Relaxed crystal structures

Cs3NaFe12O20 (Fm-3), relaxed in r2SCAN+U:
{"group": "Fm-3", "cell": {"a": 13.331}, "sites": [["Na", "4a", 0, 0, 0], ["Cs", "4b", 0.5, 0.5, 0.5], ["Cs", "8c", 0.25, 0.25, 0.25], ["Fe", "48h", 0, 0.1216, 0.2034], ["O", "32f", 0.1108, 0.1108, 0.1108], ["O", "24e", 0.2684, 0, 0], ["O", "24d", 0, 0.25, 0.25]]}

Cs2SrFe12O20 (Fm-3), relaxed in r2SCAN+U:
{"group": "Fm-3", "cell": {"a": 12.978}, "sites": [["Sr", "4b", 0.5, 0.5, 0.5], ["Cs", "8c", 0.25, 0.25, 0.25], ["Fe", "48h", 0, 0.1174, 0.2072], ["O", "32f", 0.1138, 0.1138, 0.1138], ["O", "24e", 0.2919, 0, 0], ["O", "24d", 0, 0.25, 0.25]]}

Cs2BaFe12O20 (Fm-3), relaxed in r2SCAN+U:
{"group": "Fm-3", "cell": {"a": 13.088}, "sites": [["Ba", "4b", 0.5, 0.5, 0.5], ["Cs", "8c", 0.25, 0.25, 0.25], ["Fe", "48h", 0, 0.1189, 0.2049], ["O", "32f", 0.114, 0.114, 0.114], ["O", "24e", 0.2848, 0, 0], ["O", "24d", 0, 0.25, 0.25]]}

CsLaFe12O20 (F23), relaxed in r2SCAN+U:
{"group": "F23", "cell": {"a": 12.76}, "sites": [["La", "4b", 0.5, 0.5, 0.5], ["Cs", "4c", 0.25, 0.25, 0.25], ["Fe", "48h", -0.0028, 0.1177, 0.209], ["O", "16e", 0.1023, 0.1023, 0.1023], ["O", "16e", 0.8749, 0.8749, 0.8749], ["O", "24f", 0.3015, 0, 0], ["O", "24g", 0.0192, 0.25, 0.25]]}

CsLaFe12O20 (F23), relaxed in HSE06:
{"group": "F23", "cell": {"a": 12.747}, "sites": [["La", "4b", 0.5, 0.5, 0.5], ["Cs", "4c", 0.25, 0.25, 0.25], ["Fe", "48h", -0.0026, 0.118, 0.2088], ["O", "16e", 0.1037, 0.1037, 0.1037], ["O", "16e", 0.8765, 0.8765, 0.8765], ["O", "24f", 0.3006, 0, 0], ["O", "24g", 0.0173, 0.25, 0.25]]}

SrFe6WO13 (Fm-3), relaxed in r2SCAN+U:
{"group": "Fm-3", "cell": {"a": 12.765}, "sites": [["Sr", "4a", 0, 0, 0], ["Sr", "4b", 0.5, 0.5, 0.5], ["W", "8c", 0.25, 0.25, 0.25], ["Fe", "48h", 0, 0.1312, 0.2138], ["O", "32f", 0.1065, 0.1065, 0.1065], ["O", "24e", 0.2875, 0, 0], ["O", "48g", 0.0992, 0.25, 0.25]]}

KLaFe12O20 (F23), relaxed in r2SCAN+U:
{"group": "F23", "cell": {"a": 12.595}, "sites": [["La", "4b", 0.5, 0.5, 0.5], ["K", "4c", 0.25, 0.25, 0.25], ["Fe", "48h", -0.0024, 0.1194, 0.2088], ["O", "16e", 0.0947, 0.0947, 0.0947], ["O", "16e", 0.8672, 0.8672, 0.8672], ["O", "24f", 0.3013, 0, 0], ["O", "24g", 0.0372, 0.25, 0.25]]}

Fe3RhO6 (Ia-3), relaxed in r2SCAN+U:
{"group": "Ia-3", "cell": {"a": 9.443}, "sites": [["Rh", "8b", 0.25, 0.25, 0.25], ["Fe", "24d", 0.9685, 0, 0.25], ["O", "48e", 0.3939, 0.1516, 0.3795]]}

Fe3IrO6 (Ia-3), relaxed in r2SCAN+U:
{"group": "Ia-3", "cell": {"a": 9.471}, "sites": [["Ir", "8b", 0.25, 0.25, 0.25], ["Fe", "24d", 0.9719, 0, 0.25], ["O", "48e", 0.3948, 0.1496, 0.3774]]}
